Relaxed crystal structures

CuTe (Pmmn), relaxed in vdW-DF-cx:
{"group": "Pmmn", "origin": 2, "cell": {"a": 3.179, "b": 3.971, "c": 6.947}, "sites": [["Cu", "2b", 0.25, 0.75, 0.46], ["Te", "2a", 0.25, 0.25, 0.2198]]}

CuTe2 (P-3m1), relaxed in r2SCAN+rVV10:
{"group": "P-3m1", "cell": {"a": 3.978, "c": 5.09}, "sites": [["Cu", "1a", 0, 0, 0], ["Te", "2d", "1/3", "2/3", 0.2734]]}

CuTe (P-3m1), relaxed in r2SCAN+rVV10:
{"group": "P-3m1", "cell": {"a": 3.88, "c": 7.199}, "sites": [["Cu", "2d", "1/3", "2/3", 0.5914], ["Te", "2d", "1/3", "2/3", 0.2326]]}

Cu3Te4 (P-42m), relaxed in r2SCAN+rVV10:
{"group": "P-42m", "cell": {"a": 4.831, "c": 7.429}, "sites": [["Cu", "1d", 0.5, 0.5, 0], ["Cu", "2e", 0.5, 0, 0], ["Te", "4n", 0.2436, 0.2436, 0.2641]]}

Cu3Te3I (P-421m), no spin, relaxed in r2SCAN+rVV10:
{"group": "P-42_1m", "cell": {"a": 10.341, "c": 6.838}, "sites": [["Cu", "4e", 0.2466, 0.7466, 0.0313], ["Cu", "8f", 0.0116, 0.252, 0.9927], ["Te", "4e", 0.4037, 0.9037, 0.7443], ["Te", "8f", 0.1005, 0.8838, 0.2572], ["I", "4e", 0.1377, 0.6377, 0.7283]]}

CuTe (P-3m1), relaxed in r2SCAN+rVV10:
{"group": "P-3m1", "cell": {"a": 3.939, "c": 14.151}, "sites": [["Cu", "2d", "1/3", "2/3", 0.9501], ["Cu", "2d", "1/3", "2/3", 0.3127], ["Te", "2d", "1/3", "2/3", 0.133], ["Te", "2d", "1/3", "2/3", 0.6104]]}

Cu3Te4 (P-3m1), relaxed in r2SCAN+rVV10:
{"group": "P-3m1", "cell": {"a": 4.229, "c": 11.11}, "sites": [["Cu", "1a", 0, 0, 0], ["Cu", "2d", "1/3", "2/3", 0.3407], ["Te", "2d", "1/3", "2/3", 0.115], ["Te", "2d", "1/3", "2/3", 0.6209]]}

CuTe (R3m), relaxed in r2SCAN+rVV10:
{"group": "R3m", "cell": {"a": 3.936, "c": 31.957}, "sites": [["Cu", "3a", 0, 0, 0.7054], ["Cu", "3a", 0, 0, 0.0819], ["Cu", "3a", 0, 0, 0.8657], ["Te", "3a", 0, 0, 0.0016], ["Te", "3a", 0, 0, 0.7864], ["Te", "3a", 0, 0, 0.5657]]}

Cu7Te6 (P-3m1), relaxed in r2SCAN+rVV10:
{"group": "P-3m1", "cell": {"a": 4.073, "c": 19.906}, "sites": [["Cu", "1a", 0, 0, 0], ["Cu", "2c", 0, 0, 0.1305], ["Cu", "2d", "1/3", "2/3", 0.2041], ["Cu", "2c", 0, 0, 0.3858], ["Te", "2d", "1/3", "2/3", 0.0747], ["Te", "2c", 0, 0, 0.259], ["Te", "2d", "1/3", "2/3", 0.5689]]}

Cu5Te4 (R-3m), relaxed in r2SCAN+rVV10:
{"group": "R-3m", "cell": {"a": 4.106, "c": 79.078}, "sites": [["Cu", "6c", 0, 0, 0.3423], ["Cu", "6c", 0, 0, 0.3748], ["Cu", "6c", 0, 0, 0.4074], ["Cu", "6c", 0, 0, 0.093], ["Cu", "6c", 0, 0, 0.4717], ["Te", "6c", 0, 0, 0.69], ["Te", "6c", 0, 0, 0.0606], ["Te", "6c", 0, 0, 0.4398], ["Te", "6c", 0, 0, 0.8156]]}

CuTe (P3m1), relaxed in r2SCAN+rVV10:
{"group": "P3m1", "cell": {"a": 3.994, "c": 10.131}, "sites": [["Cu", "1a", 0, 0, 0], ["Cu", "1a", 0, 0, 0.4966], ["Cu", "1b", "1/3", "2/3", 0.6364], ["Te", "1a", 0, 0, 0.751], ["Te", "1b", "1/3", "2/3", 0.3843], ["Te", "1c", "2/3", "1/3", 0.0946]]}
